Relaxed point defects in ZnAl2S4 (I-4)

Each is one defect in a periodic cell, named by the atoms that it adds and removes. Nearby atoms may have rearranged, and its site needn't be the most stable one. Unless it was free, the lattice is the bulk crystal's, which may come from another functional.

One S vacancy (Al16S31Zn8, charge +2), relaxed in r2SCAN+rVV10:
55
Lattice="-10.5572 0 0 0 -10.5572 0 -5.2786 -5.2786 10.3161" pbc="T T T"
Zn -10.486 -5.283 0.047
Zn -5.292 -5.236 0.035
Al -2.668 -2.63 0.027
Al -2.651 -7.989 0.054
S -9.175 -9.23 1.339
S -6.638 -6.624 1.335
S -1.374 -6.619 1.328
S -9.114 -3.965 1.348
S -6.645 -1.331 1.338
S -1.347 -1.348 1.335
S -3.912 -9.28 1.371
S -3.905 -3.937 1.372
Al -10.54 -7.919 2.524
Al -5.259 -7.924 2.549
Al -10.541 -2.697 2.512
Al -5.288 -2.623 2.582
S -9.285 -11.808 3.759
S -3.987 -11.813 3.838
S -6.613 -9.27 3.79
S -11.929 -9.171 3.806
S -9.328 -6.512 3.802
S -4.003 -6.522 3.806
S -11.871 -3.993 3.806
S -6.587 -3.987 3.834
Al -11.016 -10.894 4.755
Zn -7.616 -7.519 4.826
Al -5.267 -10.496 5.15
Zn -8.008 -2.69 5.137
Zn -2.715 -7.84 5.209
Al -10.606 -5.255 5.183
Al -5.255 -5.227 5.173
Zn -2.691 -2.682 5.165
S -6.652 -11.789 6.397
S -11.819 -11.879 6.526
S -4.021 -9.242 6.525
S -11.832 -6.584 6.517
S -6.509 -6.559 6.529
S -9.315 -3.981 6.52
S -4.008 -3.963 6.544
Al -7.934 -5.275 7.748
Al -13.205 -10.538 7.752
Al -13.186 -5.278 7.764
Al -7.551 -10.87 8.149
S -11.847 -9.186 8.931
S -9.221 -6.692 8.937
S -11.878 -14.456 8.973
S -6.626 -14.463 8.975
S -9.233 -11.956 9.01
S -14.505 -11.927 8.96
S -6.554 -9.135 8.993
S -14.489 -6.659 8.974
Al -13.192 -13.201 10.307
Al -13.157 -7.919 10.292
Zn -15.817 -5.279 10.295
Zn -10.557 -5.304 10.286

One interstitial S atom (Al16S33Zn8, charge -2), relaxed in r2SCAN+rVV10:
57
Lattice="-10.5572 0 0 0 -10.5572 0 -5.2786 -5.2786 10.3161" pbc="T T T"
Al -7.838 -2.54 0.014
Al -2.45 -2.755 0.128
S -1.185 -7.097 1.208
S -4.371 -3.709 1.156
S -3.962 -9.262 1.306
S -6.664 -6.627 1.32
S -1.32 -1.12 1.326
S -9.029 -9.296 1.376
S -8.943 -3.851 1.368
S -6.722 -1.118 1.351
S -1.549 -4.29 1.48
Al -10.724 -2.786 2.434
Al -5.258 -7.9 2.533
Al -10.501 -8.133 2.626
Al -5.47 -2.524 2.586
S -3.931 -6.507 3.732
S -9.351 -11.907 3.814
S -4.023 -11.842 3.829
S -6.56 -9.25 3.8
S -9.325 -6.601 3.837
S -11.881 -9.372 3.889
S -6.636 -3.977 3.85
S -11.725 -3.813 4.321
Al -5.308 -10.55 5.148
Zn -2.631 -7.894 5.12
Al -5.27 -5.263 5.084
Zn -8.019 -13.204 5.18
Al -10.577 -10.651 5.196
Zn -7.948 -7.947 5.15
Zn -2.749 -13.112 5.325
Al -10.529 -5.336 5.297
S -4.027 -9.232 6.441
S -6.503 -6.612 6.393
S -6.581 -11.858 6.465
S -9.304 -9.305 6.478
S -4.079 -4.008 6.533
S -11.878 -11.81 6.63
S -11.846 -6.639 6.567
S -9.206 -4.071 6.598
Al -7.876 -10.517 7.737
Al -7.823 -5.39 7.744
Al -13.21 -5.279 7.726
Al -13.262 -10.479 7.766
S -6.554 -9.025 8.653
S -6.56 -14.5 8.866
S -11.912 -14.448 8.93
S -11.921 -9.124 8.908
S -9.141 -11.887 9.024
S -14.532 -11.85 9.019
S -9.099 -6.699 9.02
S -14.484 -6.629 8.966
Zn -10.664 -10.58 10.23
Zn -10.531 -5.326 10.223
Zn -15.771 -15.753 10.308
Al -7.905 -13.357 10.258
Al -13.223 -13.189 10.299
Zn -15.827 -10.302 10.308

One interstitial S atom (Al16S33Zn8, charge -1, atomic moments summing to 0.7 μB), relaxed in r2SCAN+rVV10:
57
Lattice="-10.5572 0 0 0 -10.5572 0 -5.2786 -5.2786 10.3161" pbc="T T T"
Zn -10.518 -5.182 0.126
Al -2.493 -2.761 0.314
S -1.253 -7.001 1.134
S -4.325 -3.844 1.23
S -9.079 -9.278 1.328
S -3.94 -9.251 1.292
S -6.661 -6.627 1.301
S -8.928 -3.854 1.317
S -6.713 -1.174 1.322
S -1.28 -1.096 1.332
S -1.458 -4.222 1.876
Al -10.529 -2.615 2.427
Al -5.254 -7.897 2.514
Al -10.535 -8.077 2.555
Al -5.484 -2.578 2.58
S -3.948 -6.515 3.748
S -9.24 -11.831 3.837
S -4.059 -11.832 3.788
S -6.573 -9.252 3.756
S -9.334 -6.568 3.761
S -11.867 -9.334 3.857
S -6.658 -3.997 3.878
S -11.666 -3.681 4.316
Al -5.331 -10.535 5.128
Zn -7.952 -7.927 5.086
Zn -2.664 -7.915 5.12
Al -5.298 -5.3 5.113
Zn -7.986 -13.201 5.235
Al -10.555 -10.597 5.184
Al -10.536 -5.354 5.241
Zn -2.827 -13.074 5.297
S -6.53 -6.666 6.423
S -6.565 -11.824 6.503
S -9.269 -9.262 6.483
S -4.059 -9.235 6.454
S -11.853 -6.63 6.516
S -4.08 -4.012 6.515
S -11.889 -11.799 6.562
S -9.235 -4.104 6.577
Al -13.262 -10.491 7.744
Al -13.2 -5.276 7.704
Al -7.896 -10.516 7.772
Al -7.868 -5.44 7.757
S -6.596 -14.503 8.816
S -11.896 -9.12 8.848
S -11.89 -14.47 8.917
S -9.215 -11.922 8.943
S -14.493 -6.633 8.921
S -14.501 -11.881 9
S -6.589 -9.165 8.982
S -9.088 -6.745 9.095
Zn -15.787 -15.744 10.233
Al -7.952 -13.348 10.18
Zn -10.688 -10.586 10.18
Zn -10.524 -5.332 10.232
Al -13.192 -13.206 10.277
Al -13.106 -7.826 10.252

One interstitial Zn atom (Al16S32Zn9, charge +2), relaxed in r2SCAN+rVV10:
57
Lattice="-10.5572 0 0 0 -10.5572 0 -5.2786 -5.2786 10.3161" pbc="T T T"
S -9.166 -9.21 1.321
S -3.872 -9.205 1.328
S -6.645 -6.584 1.326
S -1.29 -6.64 1.26
S -9.152 -3.934 1.335
S -3.954 -3.871 1.259
S -6.635 -1.31 1.317
S -1.37 -1.313 1.327
Al -5.311 -7.951 2.499
Al -10.49 -2.568 2.503
Al -10.488 -7.951 2.612
Zn -2.625 -5.256 2.557
Al -5.314 -2.566 2.612
S -9.235 -11.809 3.803
S -3.951 -11.789 3.785
S -11.851 -9.283 3.79
S -6.569 -9.265 3.798
S -9.235 -6.515 3.788
S -6.57 -4.001 3.786
S -4.005 -6.595 3.856
S -11.795 -3.924 3.862
Zn -7.894 -13.17 5.142
Al -10.535 -10.543 5.148
Al -5.27 -10.535 5.141
Zn -7.898 -7.898 5.138
Zn -2.684 -13.099 5.211
Zn -13.123 -7.982 5.215
Al -10.491 -5.309 5.204
Al -5.31 -5.211 5.196
S -11.798 -11.839 6.499
S -6.523 -11.844 6.483
S -9.272 -9.227 6.476
S -4.01 -9.241 6.497
S -11.817 -6.567 6.497
S -6.526 -6.572 6.491
S -3.986 -3.957 6.493
S -9.265 -3.947 6.49
Al -13.181 -10.538 7.717
Al -7.9 -10.535 7.69
Al -13.181 -5.261 7.744
Al -7.897 -5.261 7.714
S -6.585 -14.449 8.938
S -14.479 -11.921 8.938
S -9.203 -11.899 8.94
S -11.882 -9.152 8.936
S -6.595 -9.173 8.94
S -9.217 -6.622 8.938
S -11.872 -14.443 8.954
S -14.49 -6.632 8.957
Al -7.944 -13.228 10.23
Zn -10.619 -10.594 10.213
Zn -15.737 -10.475 10.22
Al -7.857 -7.845 10.229
Zn -15.816 -15.817 10.292
Zn -10.544 -15.814 10.292
Al -13.182 -13.185 10.292
Al -13.179 -7.894 10.293

One interstitial Al atom (Al17S32Zn8, charge +3), loosely relaxed in r2SCAN+rVV10:
57
Lattice="-10.5572 0 0 0 -10.5572 0 -5.2786 -5.2786 10.3161" pbc="T T T"
S -9.183 -9.202 1.319
S -3.867 -9.214 1.33
S -6.655 -6.581 1.335
S -1.324 -6.606 1.285
S -9.143 -3.938 1.34
S -3.923 -3.906 1.279
S -6.617 -1.324 1.314
S -1.378 -1.306 1.333
Al -5.318 -7.961 2.475
Al -10.483 -2.559 2.476
Al -10.476 -7.963 2.642
Al -2.622 -5.254 2.557
Al -5.323 -2.558 2.641
S -9.247 -11.823 3.801
S -3.944 -11.781 3.781
S -11.857 -9.293 3.784
S -6.557 -9.252 3.799
S -3.966 -6.559 3.832
S -9.227 -6.508 3.784
S -11.831 -3.959 3.839
S -6.573 -4.01 3.785
Zn -7.897 -13.17 5.141
Al -10.537 -10.551 5.148
Al -5.265 -10.528 5.144
Zn -7.893 -7.896 5.14
Zn -2.717 -13.064 5.246
Al -10.472 -5.335 5.226
Al -5.325 -5.187 5.222
Zn -13.083 -8.013 5.25
S -11.793 -11.847 6.508
S -6.52 -11.846 6.473
S -9.277 -9.224 6.465
S -4.01 -9.231 6.504
S -11.814 -6.568 6.509
S -6.52 -6.575 6.497
S -3.983 -3.953 6.504
S -9.273 -3.942 6.49
Al -13.182 -10.54 7.72
Al -7.902 -10.535 7.669
Al -7.9 -5.26 7.714
Al -13.179 -5.259 7.76
S -6.585 -14.441 8.935
S -14.491 -11.924 8.935
S -9.204 -11.897 8.928
S -6.595 -9.174 8.925
S -11.874 -9.149 8.929
S -9.219 -6.633 8.938
S -11.872 -14.436 8.962
S -14.491 -6.633 8.963
Al -7.973 -13.245 10.208
Zn -10.658 -10.634 10.179
Zn -15.706 -10.434 10.186
Al -7.828 -7.831 10.207
Zn -15.82 -15.816 10.288
Zn -10.545 -15.816 10.286
Al -13.192 -13.182 10.293
Al -13.173 -7.895 10.29

One interstitial Al atom (Al17S32Zn8, charge +2, atomic moments summing to 0.3 μB), loosely relaxed in r2SCAN+rVV10:
57
Lattice="-10.5572 0 0 0 -10.5572 0 -5.2786 -5.2786 10.3161" pbc="T T T"
Zn -5.259 -10.548 0
Al -2.726 -7.87 0.013
S -1.144 -6.641 1.246
S -9.142 -9.245 1.319
S -6.657 -6.57 1.343
S -9.137 -3.926 1.334
S -3.961 -3.815 1.252
S -6.65 -1.308 1.33
S -1.365 -1.295 1.31
S -3.861 -9.252 1.36
Al -2.851 -5.537 2.313
Al -5.205 -7.855 2.473
Al -10.554 -2.624 2.478
Al -10.406 -7.973 2.641
Al -5.328 -2.536 2.641
S -11.95 -4.086 3.701
S -9.288 -11.869 3.779
S -3.942 -11.778 3.791
S -11.834 -9.261 3.794
S -6.504 -9.186 3.789
S -9.198 -6.504 3.804
S -6.551 -4 3.814
S -3.99 -6.564 4.014
Zn -7.912 -13.17 5.135
Al -10.532 -10.56 5.129
Al -5.264 -10.505 5.132
Zn -2.683 -13.137 5.173
Zn -7.864 -7.888 5.157
Al -10.529 -5.308 5.155
Zn -13.064 -8.005 5.296
Al -5.326 -5.158 5.3
S -11.794 -11.868 6.464
S -6.526 -11.833 6.453
S -3.993 -9.253 6.523
S -9.265 -9.24 6.451
S -11.788 -6.547 6.526
S -9.321 -3.931 6.451
S -3.968 -3.911 6.55
S -6.559 -6.532 6.551
Al -13.158 -10.569 7.714
Al -7.901 -10.542 7.678
Al -7.955 -5.208 7.734
Al -13.161 -5.244 7.769
S -14.464 -11.947 8.926
S -9.213 -11.901 8.909
S -11.877 -9.17 8.936
S -6.603 -9.181 8.941
S -9.239 -6.627 8.928
S -11.844 -14.436 8.977
S -6.663 -14.397 8.979
S -14.486 -6.62 8.957
Zn -10.604 -10.629 10.224
Zn -15.659 -10.438 10.169
Al -7.841 -7.809 10.203
Zn -5.278 -15.778 10.256
Al -13.167 -13.189 10.31
Al -13.17 -7.891 10.283

S in place of one Zn atom (Al16S33Zn7, charge +4), relaxed in r2SCAN+rVV10:
56
Lattice="-10.5572 0 0 0 -10.5572 0 -5.2786 -5.2786 10.3161" pbc="T T T"
Al -7.768 -7.76 0.033
Al -2.655 -7.903 0.123
Al -7.895 -2.682 0.099
S -6.575 -6.339 1.239
S -1.344 -1.312 1.179
S -3.966 -9.227 1.348
S -1.19 -6.752 1.325
S -3.826 -3.91 1.345
S -6.645 -1.317 1.338
S -9.217 -3.955 1.353
S -8.605 -9.07 1.863
Al -5.342 -7.771 2.406
Al -5.281 -2.648 2.551
Al -10.472 -2.68 2.675
Al -10.454 -7.864 2.789
S -7.072 -9.052 3.326
S -3.94 -11.787 3.736
S -9.237 -11.811 3.83
S -11.809 -9.318 3.813
S -4.018 -6.639 3.804
S -11.916 -3.969 3.797
S -6.586 -4.02 3.756
S -9.308 -6.355 3.929
Zn -2.647 -7.98 5.117
Zn -8.033 -7.825 5.148
Al -5.292 -5.293 5.086
Zn -7.945 -2.723 5.101
Zn -13.175 -13.163 5.16
Al -10.56 -10.584 5.213
Al -10.673 -5.192 5.269
Al -5 -10.973 5.466
S -6.502 -6.668 6.44
S -4.103 -3.912 6.442
S -6.59 -12.009 6.546
S -9.257 -9.271 6.5
S -4.042 -9.293 6.522
S -11.981 -6.544 6.546
S -11.824 -11.879 6.556
S -9.284 -3.946 6.581
Al -7.976 -5.453 7.584
Al -7.885 -10.572 7.715
Al -13.289 -5.132 7.694
Al -13.181 -10.568 7.787
S -6.57 -9.206 8.925
S -11.931 -9.065 8.907
S -9.278 -6.677 8.911
S -6.53 -14.721 9.02
S -11.957 -14.475 9.01
S -14.494 -11.966 9.005
S -9.14 -11.966 8.976
S -14.722 -6.623 9.001
Al -7.995 -8.007 10.146
Zn -10.446 -10.425 10.188
Zn -5.272 -10.563 10.295
S -5.38 -5.398 10.291
Zn -10.566 -5.288 10.27

S in place of one Zn atom (Al16S33Zn7, charge +3, atomic moments summing to 0.7 μB), relaxed in r2SCAN+rVV10:
56
Lattice="-10.5572 0 0 0 -10.5572 0 -5.2786 -5.2786 10.3161" pbc="T T T"
Al -7.767 -7.803 0.018
S -0.344 -10.56 0.095
Al -2.688 -7.863 0.13
S -6.612 -6.36 1.247
S -1.2 -6.721 1.331
S -9.207 -3.873 1.308
S -6.621 -1.342 1.328
S -1.526 -1.253 1.313
S -3.985 -9.189 1.379
S -3.841 -3.946 1.357
S -8.615 -9.119 1.842
Al -5.379 -7.768 2.436
Al -5.286 -2.673 2.55
Al -10.512 -2.611 2.598
Al -10.447 -7.877 2.743
S -7.089 -9.075 3.327
S -9.243 -11.811 3.819
S -3.948 -11.825 3.758
S -11.8 -9.31 3.806
S -4.05 -6.65 3.841
S -9.266 -6.358 3.846
S -11.891 -3.955 3.752
S -6.575 -4.028 3.79
Zn -2.623 -7.97 5.124
Zn -8.034 -7.802 5.137
Al -5.286 -5.286 5.144
Zn -7.95 -2.712 5.096
Al -10.55 -10.58 5.201
Al -10.626 -5.188 5.181
Zn -13.168 -2.661 5.165
Al -4.986 -11.005 5.49
S -11.819 -11.888 6.526
S -9.245 -9.264 6.485
S -4.016 -9.321 6.515
S -11.87 -6.555 6.462
S -6.533 -6.645 6.476
S -4.044 -3.957 6.488
S -9.296 -3.947 6.548
S -6.605 -11.999 6.56
Al -8.004 -5.423 7.626
Al -7.882 -10.542 7.735
Al -13.213 -5.245 7.711
Al -13.154 -10.586 7.792
S -14.463 -6.78 8.819
S -11.857 -9.132 8.897
S -9.289 -6.685 8.939
S -11.914 -14.47 8.986
S -14.489 -11.964 9.013
S -9.156 -11.942 8.968
S -6.576 -9.177 8.951
S -6.69 -14.648 9.104
Zn -10.459 -10.456 10.211
Al -7.989 -7.984 10.208
Zn -15.807 -10.534 10.309
Al -13.148 -7.913 10.294
Zn -10.564 -5.271 10.295

S in place of one Al atom (Al15S33Zn8, charge +1), loosely relaxed in r2SCAN+rVV10:
56
Lattice="-10.5572 0 0 0 -10.5572 0 -5.2786 -5.2786 10.3161" pbc="T T T"
Al -2.659 -7.995 0.003
Zn -5.292 -5.259 0.021
Al -2.648 -2.641 0.008
S -9.136 -9.287 1.235
S -6.655 -6.625 1.341
S -6.643 -1.332 1.341
S -1.371 -1.335 1.336
S -3.918 -9.237 1.369
S -1.284 -6.692 1.42
S -9.17 -3.917 1.364
S -3.916 -3.931 1.358
S -10.532 -7.958 2.568
Al -5.29 -7.918 2.589
Al -10.565 -2.624 2.586
Al -5.285 -2.63 2.596
S -9.27 -11.799 3.805
S -3.986 -11.821 3.831
S -12.021 -9.385 3.837
S -6.599 -9.289 3.808
S -3.987 -6.534 3.801
S -9.17 -6.404 3.807
S -11.881 -3.991 3.804
S -6.591 -3.991 3.829
Zn -7.909 -7.914 5.148
Zn -7.936 -13.171 5.151
Zn -2.657 -13.192 5.17
Al -10.576 -10.569 5.17
Al -5.294 -10.551 5.163
Zn -2.684 -7.886 5.176
Al -5.287 -5.272 5.158
Al -10.578 -5.232 5.161
S -11.838 -11.86 6.521
S -6.561 -11.853 6.504
S -9.294 -9.25 6.485
S -4.024 -9.253 6.514
S -11.812 -6.584 6.479
S -6.555 -6.573 6.505
S -9.292 -3.965 6.51
S -4.007 -3.989 6.506
Al -7.917 -10.553 7.737
Al -13.203 -10.548 7.741
Al -13.182 -5.287 7.721
Al -7.928 -5.281 7.737
S -11.862 -14.476 8.947
S -14.482 -6.672 8.943
S -6.607 -14.461 8.963
S -14.514 -11.937 8.964
S -9.18 -11.907 9.038
S -11.892 -9.19 8.974
S -6.619 -9.213 9.011
S -9.218 -6.659 8.968
Zn -5.306 -5.346 10.244
Al -13.147 -13.179 10.258
Zn -15.743 -10.512 10.3
Al -13.18 -7.911 10.313
Zn -10.547 -5.297 10.307

S in place of one Al atom (Al15S33Zn8, charge +2, atomic moments summing to 0.7 μB), loosely relaxed in r2SCAN+rVV10:
56
Lattice="-10.5572 0 0 0 -10.5572 0 -5.2786 -5.2786 10.3161" pbc="T T T"
Zn -5.297 -5.245 0.02
Al -7.898 -2.636 0.008
Al -2.66 -2.634 0.014
Zn -5.267 -0.027 0.003
S -9.222 -9.203 1.352
S -3.914 -9.245 1.375
S -1.268 -6.707 1.43
S -6.653 -6.605 1.359
S -9.161 -3.925 1.378
S -3.912 -3.938 1.359
S -6.654 -1.321 1.35
S -1.385 -1.34 1.364
S -10.552 -7.937 2.572
Al -5.287 -7.92 2.587
Al -10.56 -2.631 2.59
Al -5.283 -2.63 2.589
S -9.243 -11.811 3.796
S -3.977 -11.819 3.819
S -11.937 -9.343 3.786
S -6.591 -9.3 3.798
S -9.212 -6.491 3.768
S -3.976 -6.535 3.787
S -11.881 -4.01 3.79
S -6.586 -4.006 3.813
Zn -7.895 -13.174 5.142
Al -5.276 -5.271 5.147
Zn -2.668 -2.653 5.148
Al -10.511 -10.59 5.176
Al -5.288 -10.562 5.157
Zn -7.882 -7.961 5.168
Zn -2.688 -7.866 5.171
Al -10.616 -5.241 5.168
S -11.84 -11.851 6.474
S -6.548 -11.854 6.513
S -9.295 -9.244 6.505
S -4.008 -9.249 6.486
S -11.82 -6.593 6.499
S -6.553 -6.583 6.479
S -9.274 -3.988 6.461
S -4.012 -3.984 6.506
Al -7.908 -10.557 7.741
Al -13.192 -10.54 7.724
Al -13.205 -5.282 7.732
Al -7.926 -5.296 7.721
S -11.906 -14.482 9.001
S -6.606 -14.465 8.953
S -14.514 -11.927 8.957
S -9.185 -11.904 9.044
S -11.897 -9.185 8.967
S -6.622 -9.201 9.014
S -9.221 -6.652 8.964
S -14.495 -6.646 8.99
Al -7.964 -13.301 10.296
Al -13.151 -13.126 10.278
Zn -15.722 -10.465 10.274
Zn -5.357 -5.352 10.269

Zn in place of one S atom (Al16S31Zn9, charge +2), relaxed in r2SCAN+rVV10:
56
Lattice="-10.5572 0 0 0 -10.5572 0 -5.2786 -5.2786 10.3161" pbc="T T T"
Al -2.596 -2.679 0.048
Al -7.917 -2.624 0.014
Zn -5.236 -5.347 0.073
S -9.169 -9.272 1.305
S -3.866 -9.274 1.282
S -6.649 -6.662 1.339
S -1.367 -6.654 1.305
S -9.191 -3.926 1.328
S -6.624 -1.358 1.337
S -1.365 -1.319 1.341
S -3.9 -3.95 1.365
Al -10.551 -7.974 2.506
Al -5.233 -7.971 2.508
Al -10.534 -2.594 2.592
Al -5.266 -2.648 2.602
S -9.279 -6.555 3.743
S -3.993 -11.823 3.849
S -6.578 -9.313 3.756
S -3.954 -6.586 3.763
S -11.839 -3.999 3.793
S -6.556 -4.024 3.839
S -9.229 -11.781 3.869
S -11.789 -9.311 3.854
Zn -7.626 -7.615 4.826
Zn -2.674 -7.982 5.085
Al -10.526 -5.267 5.103
Al -5.202 -5.286 5.132
Zn -13.162 -2.627 5.135
Al -10.539 -10.554 5.246
Al -5.299 -10.546 5.175
Zn -7.904 -2.652 5.154
S -11.799 -11.881 6.541
S -6.702 -11.726 6.493
S -4.001 -9.259 6.503
S -11.75 -6.68 6.454
S -6.477 -6.614 6.49
S -9.278 -4.014 6.481
S -3.906 -4.036 6.475
Zn -10.153 -8.481 7.363
Al -13.236 -10.618 7.711
Al -8.082 -10.464 7.742
Al -7.885 -5.3 7.671
Al -13.144 -5.335 7.751
S -11.859 -14.495 8.939
S -6.607 -14.507 8.912
S -6.657 -9.18 8.937
S -14.474 -6.691 8.938
S -9.203 -6.739 8.909
S -14.513 -11.952 8.967
S -9.266 -11.944 8.954
S -11.873 -9.254 8.972
Al -13.19 -13.234 10.285
Al -7.898 -13.219 10.251
Zn -5.294 -10.563 10.288
Zn -10.58 -5.297 10.303
Zn -5.27 -5.303 10.271

Zn in place of one S atom (Al16S31Zn9, charge +4), relaxed in r2SCAN+rVV10:
56
Lattice="-10.5572 0 0 0 -10.5572 0 -5.2786 -5.2786 10.3161" pbc="T T T"
Al -2.613 -8.015 0.034
Zn -10.462 -5.316 0.001
Al -7.945 -2.629 0.049
Zn -5.315 -10.485 0.054
Zn -5.158 -5.387 0.091
Al -2.564 -2.74 0.063
S -9.137 -9.262 1.311
S -6.627 -6.648 1.326
S -1.344 -6.632 1.294
S -6.611 -1.361 1.316
S -1.322 -1.377 1.327
S -3.858 -9.298 1.38
S -9.098 -4.035 1.35
S -3.873 -3.979 1.36
Al -5.243 -7.953 2.534
Al -10.506 -7.938 2.478
Al -10.512 -2.732 2.497
Al -5.253 -2.653 2.578
S -9.235 -11.844 3.707
S -3.942 -11.83 3.797
S -6.591 -9.32 3.751
S -11.874 -9.195 3.783
S -9.276 -6.564 3.788
S -3.971 -6.533 3.753
S -11.862 -4.027 3.768
S -6.567 -4.03 3.785
Al -10.974 -10.946 4.691
Zn -7.561 -7.575 4.802
Al -5.251 -10.543 5.11
Zn -2.782 -7.964 5.08
Al -5.231 -5.256 5.127
Al -10.507 -5.22 5.083
Zn -7.959 -2.707 5.087
Zn -2.666 -2.7 5.131
S -6.585 -11.866 6.369
S -11.919 -6.522 6.389
S -11.761 -11.913 6.489
S -4.026 -9.256 6.504
S -6.461 -6.602 6.504
S -9.298 -3.98 6.497
S -4.024 -3.949 6.502
Al -13.23 -10.63 7.629
Al -7.827 -5.223 7.634
Al -13.263 -5.218 7.781
Zn -10.799 -7.645 7.977
Al -7.493 -10.942 8.108
S -11.849 -14.47 8.926
S -14.472 -11.957 8.929
S -6.529 -9.167 8.932
S -14.477 -6.7 8.944
S -6.578 -14.486 8.961
S -9.2 -12.011 8.959
S -11.892 -9.31 9.012
S -9.102 -6.612 9.004
Al -13.166 -13.222 10.287
Zn -15.795 -5.306 10.294

Zn in place of one S atom (Al16S31Zn9, charge -2), loosely relaxed in r2SCAN+rVV10:
56
Lattice="-10.5572 0 0 0 -10.5572 0 -5.2786 -5.2786 10.3161" pbc="T T T"
Al -2.634 -8 0.04
Zn -10.479 -5.3 0.129
S -9.174 -9.25 1.329
S -1.356 -6.674 1.335
S -6.624 -6.649 1.31
S -3.931 -3.928 1.32
S -1.353 -1.352 1.337
S -6.631 -1.328 1.285
S -3.948 -9.284 1.364
S -9.104 -3.868 1.386
Al -10.557 -7.952 2.587
Al -5.301 -7.947 2.601
Al -10.517 -2.588 2.618
Al -5.298 -2.625 2.553
S -11.98 -9.33 3.628
S -9.243 -6.443 3.588
S -4.052 -11.816 3.821
S -3.976 -6.532 3.769
S -11.84 -4.007 3.774
S -6.58 -3.95 3.836
S -9.337 -11.752 3.902
S -6.621 -9.204 3.878
Zn -2.617 -7.961 5.056
Al -10.503 -5.333 5.061
Al -5.248 -5.24 5.128
Zn -2.672 -2.656 5.078
Zn -7.945 -13.091 5.187
Al -5.365 -10.528 5.183
Al -10.717 -10.398 5.285
Zn -8.103 -7.794 5.319
S -11.814 -6.601 6.42
S -9.25 -4.053 6.446
S -11.919 -11.978 6.467
S -3.968 -9.28 6.465
S -6.393 -6.535 6.49
S -3.984 -3.963 6.476
S -6.62 -11.773 6.558
Zn -9.514 -8.966 6.721
Al -13.19 -10.625 7.691
Al -13.171 -5.29 7.667
Al -7.856 -5.341 7.667
Al -8.028 -10.395 7.851
S -11.885 -14.503 8.943
S -11.882 -9.248 8.941
S -14.448 -6.653 8.933
S -9.159 -6.7 8.936
S -6.619 -14.525 8.984
S -9.173 -12.036 9.029
S -14.484 -11.93 9.016
S -6.472 -9.238 9.103
Al -13.18 -13.236 10.305
Zn -10.498 -10.627 10.263
Al -7.853 -7.973 10.301
Al -13.162 -7.93 10.273
Zn -15.809 -5.316 10.3
Zn -10.509 -5.304 10.253

Zn in place of one S atom (Al16S31Zn9, charge -4), relaxed in r2SCAN+rVV10:
56
Lattice="-10.5572 0 0 0 -10.5572 0 -5.2786 -5.2786 10.3161" pbc="T T T"
Al -7.951 -7.906 0.035
Al -7.988 -2.642 0.021
Zn -5.284 -10.428 0.089
Al -2.606 -7.926 0.057
Zn -0.06 -5.194 0.084
Zn -0.059 -0.049 0.095
S -3.908 -3.931 1.079
S -6.628 -1.353 1.301
S -1.373 -1.413 1.271
S -9.182 -9.212 1.359
S -6.623 -6.653 1.357
S -1.329 -6.646 1.411
S -9.181 -3.89 1.435
S -3.871 -9.206 1.458
Al -5.192 -2.682 2.424
Al -5.263 -7.915 2.65
Al -10.58 -2.49 2.575
Al -10.525 -7.932 2.675
S -3.944 -11.871 3.711
S -6.484 -4.006 3.721
S -11.78 -9.363 3.819
S -6.552 -9.265 3.843
S -9.203 -6.559 3.819
S -11.809 -3.986 3.803
S -9.28 -11.751 3.873
S -3.932 -6.54 3.85
Zn -7.84 -13.11 5.031
Al -5.269 -10.625 5.087
Zn -13.058 -7.986 5.115
Al -10.474 -5.279 5.104
Zn -2.625 -2.645 5.096
Al -5.244 -5.239 5.15
Al -10.34 -10.45 5.556
Zn -8.004 -8.295 5.69
S -6.411 -11.974 6.436
S -3.971 -9.295 6.411
S -9.204 -3.921 6.397
S -11.914 -11.938 6.507
S -11.816 -6.509 6.494
S -6.486 -6.45 6.509
S -3.983 -3.94 6.487
Zn -9.877 -8.748 7.128
Al -8.095 -10.473 7.33
Al -13.251 -10.627 7.695
Al -13.19 -5.244 7.733
Al -7.824 -5.133 7.704
S -6.524 -9.335 8.853
S -11.92 -14.434 9.006
S -6.524 -14.398 9.018
S -9.146 -12.056 8.988
S -12.05 -9.281 9.045
S -14.477 -6.609 8.972
S -14.527 -11.902 9.054
S -9.139 -6.304 9.052
Al -8.575 -8.521 9.238
Zn -10.527 -10.708 10.222

Zn in place of one S atom (Al16S31Zn9, charge +3, atomic moments summing to 0.3 μB), loosely relaxed in r2SCAN+rVV10:
56
Lattice="-10.5572 0 0 0 -10.5572 0 -5.2786 -5.2786 10.3161" pbc="T T T"
Zn -5.312 -10.522 0.022
Al -7.925 -2.617 0.027
Zn -5.205 -5.371 0.086
Al -2.578 -2.697 0.061
S -9.151 -9.265 1.309
S -3.866 -9.276 1.329
S -6.648 -6.656 1.338
S -1.359 -6.638 1.309
S -9.146 -3.974 1.331
S -6.614 -1.355 1.328
S -1.347 -1.336 1.339
S -3.888 -3.965 1.354
Al -10.53 -7.956 2.49
Al -5.246 -7.958 2.527
Al -10.528 -2.659 2.538
Al -5.26 -2.653 2.588
S -9.214 -11.823 3.779
S -3.961 -11.834 3.817
S -11.858 -9.266 3.791
S -6.583 -9.323 3.762
S -9.274 -6.57 3.768
S -3.967 -6.56 3.762
S -11.847 -4.016 3.772
S -6.565 -4.03 3.807
Zn -7.623 -7.635 4.851
Al -10.733 -10.74 4.969
Al -5.265 -10.554 5.138
Zn -2.728 -7.971 5.081
Al -5.225 -5.274 5.131
Al -10.514 -5.245 5.084
Zn -7.92 -2.684 5.127
Zn -2.632 -2.674 5.126
S -6.626 -11.806 6.443
S -11.834 -6.6 6.423
S -11.779 -11.909 6.518
S -4.005 -9.265 6.502
S -6.475 -6.611 6.5
S -9.287 -4.001 6.486
S -3.965 -3.998 6.488
Zn -10.454 -8.058 7.634
Al -13.231 -10.632 7.675
Al -7.851 -5.256 7.659
Al -13.201 -5.275 7.772
Al -7.815 -10.662 7.904
S -11.852 -14.475 8.931
S -6.586 -14.49 8.938
S -14.499 -11.959 8.945
S -14.478 -6.693 8.941
S -9.242 -11.977 8.961
S -11.884 -9.284 8.993
S -6.578 -9.164 8.952
S -9.156 -6.66 8.968
Al -13.181 -13.226 10.282
Al -7.887 -13.249 10.3
Zn -15.798 -10.592 10.309
Zn -15.813 -5.302 10.285
